Relaxed structures from a DFT study of the aqueous cleavage of the Ge-Ge bond of Ge(GeH3)(OH)2-GeH3 (a cluster model of germanium) by H2F3⁻; 3 further explicit waters

They can include metastable forms and fragments. Learned potentials proposed many of the starting structures.

The reactants' complex (3 F, 3 Ge, 16 H and 5 O atoms, charge -1, singlet), relaxed in B3LYP-D4 in a continuum of water:
27
pbc="F F F"
O -0.631 -0.652 1.321
Ge 1.115 -0.3 0.902
O 1.166 -0.191 -0.927
Ge 2.47 -2.265 1.417
Ge 1.55 1.898 1.876
F -1.468 -2.767 0.005
F 0.5 2.14 -1.851
F -2.322 -0.27 -2.884
O -1.85 1.83 -1.715
O -0.619 -1.798 -1.984
O -2.298 1.387 0.838
H -0.96 -1.488 0.891
H 0.944 0.723 -1.266
H 2.016 -3.443 0.534
H 2.295 -2.638 2.901
H 3.953 -1.957 1.14
H 1.762 1.748 3.394
H 2.817 2.496 1.239
H 0.348 2.824 1.615
H -0.76 1.992 -1.788
H -1.348 -1.174 -2.38
H -2.072 0.944 -2.216
H -2.052 1.677 -0.738
H -1.039 -2.28 -1.073
H 0.108 -1.187 -1.637
H -1.692 0.62 1.044
H -1.931 2.13 1.343

The products' complex (3 F, 3 Ge, 16 H and 5 O atoms, charge -1, singlet), relaxed in B3LYP-D4 in a continuum of water:
27
pbc="F F F"
O 0.13 0.238 1.581
Ge 1.425 -0.097 0.405
O 1.063 0.743 -1.136
Ge 2.279 -2.361 0.099
Ge -1.833 -2.983 0.542
F 2.75 0.898 1.146
F -1.841 3.405 -0.038
F 0.307 3.248 -0.857
O -1.374 -0.124 -2.173
O 2.231 3.694 0.992
O -2.243 0.717 0.352
H -0.802 -2.458 -0.469
H 0.781 1.691 -1.016
H 1.894 -2.797 -1.319
H 1.627 -3.243 1.168
H 3.802 -2.283 0.275
H -3.236 -2.493 0.143
H -1.81 -4.523 0.535
H -1.486 -2.473 1.949
H -1.381 -1.094 -2.174
H -0.851 3.344 -0.417
H -0.458 0.115 -1.899
H -2.049 0.378 -0.552
H 1.522 3.599 0.317
H 2.512 2.775 1.151
H -0.753 0.393 1.143
H -2.207 1.692 0.251

An intermediate (3 F, 3 Ge, 16 H and 5 O atoms, charge -1, singlet), relaxed in B3LYP-D4 in a continuum of water:
27
pbc="F F F"
O -2.217 1.215 0.014
Ge -0.464 1.753 -0.15
O -0.314 -0.301 -1.229
Ge 0.138 2.621 -2.352
Ge 1.01 0.874 1.592
F -0.839 3.412 0.671
F 0.816 -3.637 1.165
F 2.726 -2.815 0.222
O 2.354 -0.809 -1.459
O -2.555 -0.64 1.986
O -1.343 -2.365 0.191
H -2.751 1.991 0.249
H 0.648 -0.513 -1.348
H 0.37 4.143 -2.282
H 1.423 1.931 -2.846
H -1.008 2.323 -3.339
H 0.807 1.688 2.885
H 2.47 1.029 1.125
H 0.718 -0.61 1.86
H -0.576 -2.83 0.597
H 1.761 -3.232 0.702
H 2.523 -1.549 -0.822
H 2.762 -0.031 -1.047
H -3.505 -0.793 2.1
H -2.489 0.074 1.301
H -0.689 -1.061 -0.705
H -1.779 -1.868 0.921

An intermediate (3 F, 3 Ge, 16 H and 5 O atoms, charge -1, singlet), relaxed in B3LYP-D4 in a continuum of water:
27
pbc="F F F"
O 0.535 -0.598 -0.905
Ge -0.305 0.03 0.621
O -1.932 -0.979 -0.079
Ge -1.288 2.244 0.323
Ge -0.067 -1.383 2.595
F 1.46 0.879 1.16
F -2.775 -0.282 -2.196
F 1.482 -2.781 -0.947
O 1.945 1.253 -2.29
O 2.388 2.922 -0.174
O -1.139 -3.638 -0.289
H 1.092 -1.809 -0.923
H -2.406 -0.583 -1.257
H -0.961 2.753 -1.095
H -2.818 2.17 0.487
H -0.714 3.235 1.354
H 0.232 -0.497 3.82
H 1.115 -2.349 2.383
H -1.347 -2.198 2.864
H -2.655 -0.936 0.566
H 1.1 0.078 -1.369
H 2.802 0.924 -2.6
H 2.162 1.94 -1.61
H 1.735 3.636 -0.121
H 2.028 2.199 0.406
H -0.198 -3.519 -0.514
H -1.47 -2.712 -0.209

An intermediate (3 F, 3 Ge, 16 H and 5 O atoms, charge -1, singlet), relaxed in B3LYP-D4 in a continuum of water:
27
pbc="F F F"
O -0.201 0.011 1.582
Ge 1.532 0.006 1.066
O 1.657 0.796 -0.537
Ge 2.708 -2.124 1.198
Ge -1.3 -2.823 0.287
F 2.159 1.254 2.185
F -0.643 3.958 0.583
F 1.272 3.438 -0.575
O -2.371 1.012 -1.64
O -0.155 -0.366 -2.293
O -1.842 1.799 0.729
H -0.624 -0.867 1.306
H 1.485 1.771 -0.528
H 2.282 -2.92 -0.039
H 2.255 -2.791 2.501
H 4.209 -1.811 1.198
H -0.788 -4.301 0.612
H -2.794 -3.265 -0.073
H -0.792 -2.86 -1.238
H -2.475 1.746 -2.265
H 0.383 3.702 -0.035
H -1.56 0.513 -1.941
H -2.07 1.512 -0.238
H 0.525 0.039 -1.705
H -0.321 -1.247 -1.906
H -1.172 1.11 1.085
H -1.36 2.709 0.682
